Relaxed structures: Si0.125Ge0.875/Si0.15625Ge0.84375 on Ge(110)

Each layer is strained to the substrate's lattice, and an alloy is one quasirandom cell.

A superlattice of the two layers (Ge110Si18), relaxed in r2SCAN:
128
Lattice="7.9903 0 0 0 11.3 0 0 0 31.6879" pbc="T T T"
Si 0.01 0.036 1.027
Ge 3.985 0.011 0.991
Ge 1.993 4.205 0.964
Ge 5.998 4.228 1.009
Ge 0.008 5.641 0.99
Ge 3.987 5.631 0.998
Ge 1.964 9.922 1.015
Ge 6.025 9.931 0.994
Si 0.01 1.389 2.969
Ge 3.984 1.412 2.987
Ge 1.964 2.812 2.99
Ge 6.025 2.778 2.983
Ge 0.013 7.061 2.979
Ge 3.983 7.066 2.976
Ge 1.994 8.501 3.01
Ge 5.997 8.47 2.968
Si 1.989 4.225 4.945
Ge 0.029 11.291 4.936
Ge 6.002 4.224 4.955
Ge 0.028 5.622 4.957
Ge 3.967 5.616 4.953
Si 1.992 9.891 4.964
Ge 5.998 9.89 4.952
Ge 3.966 11.269 4.959
Ge 3.985 1.413 6.931
Ge 1.991 2.838 6.912
Ge 5.998 2.806 6.94
Ge 0.01 7.061 6.934
Ge 3.986 7.067 6.939
Ge 1.989 8.504 6.923
Ge 6.002 8.474 6.94
Ge 0.009 1.389 6.96
Si 0.006 0.023 8.947
Ge 3.989 0.001 8.922
Ge 1.993 4.229 8.927
Ge 5.998 4.229 8.928
Ge 3.99 5.644 8.932
Ge 0.005 5.651 8.929
Ge 1.965 9.917 8.929
Ge 6.025 9.916 8.927
Si 0.009 1.385 10.884
Ge 3.986 1.409 10.914
Ge 1.964 2.809 10.929
Ge 6.025 2.778 10.903
Ge 0.01 7.064 10.923
Ge 3.986 7.069 10.916
Ge 1.994 8.501 10.93
Ge 5.997 8.471 10.908
Si 1.988 4.221 12.882
Ge 6.003 4.221 12.876
Ge 0.029 5.619 12.897
Ge 3.967 5.61 12.888
Si 1.992 9.889 12.885
Ge 5.998 9.89 12.89
Ge 0.029 11.296 12.859
Ge 3.966 11.272 12.893
Ge 1.99 8.49 14.839
Ge 0.01 1.4 14.88
Ge 3.985 1.425 14.863
Ge 5.998 2.82 14.871
Ge 1.992 2.854 14.859
Ge 0.011 7.041 14.892
Ge 3.984 7.048 14.886
Ge 6 8.457 14.87
Si 0.004 0.002 16.837
Ge 3.991 0.003 16.844
Ge 5.992 4.292 16.833
Si 0.003 5.654 16.847
Si 3.993 5.658 16.843
Ge 1.97 9.913 16.832
Ge 6.02 9.909 16.845
Ge 1.998 4.293 16.853
Ge 0.005 1.409 18.788
Ge 3.991 1.434 18.82
Ge 5.998 2.835 18.805
Ge 1.993 2.855 18.849
Ge 0.006 7.034 18.808
Ge 3.989 7.041 18.802
Ge 1.993 8.465 18.803
Ge 5.997 8.461 18.825
Ge 0.005 0.01 20.804
Ge 3.99 0.01 20.806
Si 1.993 4.211 20.839
Ge 5.998 4.236 20.802
Ge 0.033 5.618 20.81
Ge 3.963 5.618 20.81
Ge 1.997 9.882 20.796
Ge 5.993 9.891 20.809
Ge 0.033 1.432 22.811
Ge 3.962 1.456 22.783
Ge 5.997 2.83 22.794
Si 1.993 2.854 22.776
Ge 0.004 7.04 22.804
Ge 3.991 7.047 22.809
Ge 1.993 8.47 22.792
Ge 5.997 8.464 22.791
Ge 1.997 4.27 24.735
Si 0.009 0.016 24.76
Ge 3.986 0.014 24.756
Ge 5.993 4.291 24.758
Si 0.005 5.645 24.752
Si 3.99 5.645 24.753
Ge 1.968 9.918 24.761
Ge 6.021 9.924 24.757
Ge 0.007 1.412 26.717
Ge 3.99 1.437 26.737
Ge 5.998 2.835 26.729
Ge 0.009 7.031 26.709
Ge 3.986 7.038 26.706
Ge 1.992 8.466 26.727
Ge 5.997 8.459 26.729
Ge 1.993 2.858 26.755
Ge 0.004 0.004 28.726
Ge 3.991 0.006 28.716
Si 1.994 4.215 28.747
Ge 5.997 4.239 28.725
Ge 0.033 5.62 28.715
Ge 3.962 5.624 28.719
Ge 1.998 9.883 28.719
Ge 5.992 9.89 28.716
Ge 0.032 1.42 30.735
Ge 3.963 1.444 30.695
Si 1.992 2.837 30.673
Ge 5.997 2.816 30.707
Ge 0.003 7.06 30.692
Ge 3.991 7.066 30.706
Ge 1.99 8.484 30.72
Ge 5.999 8.48 30.705
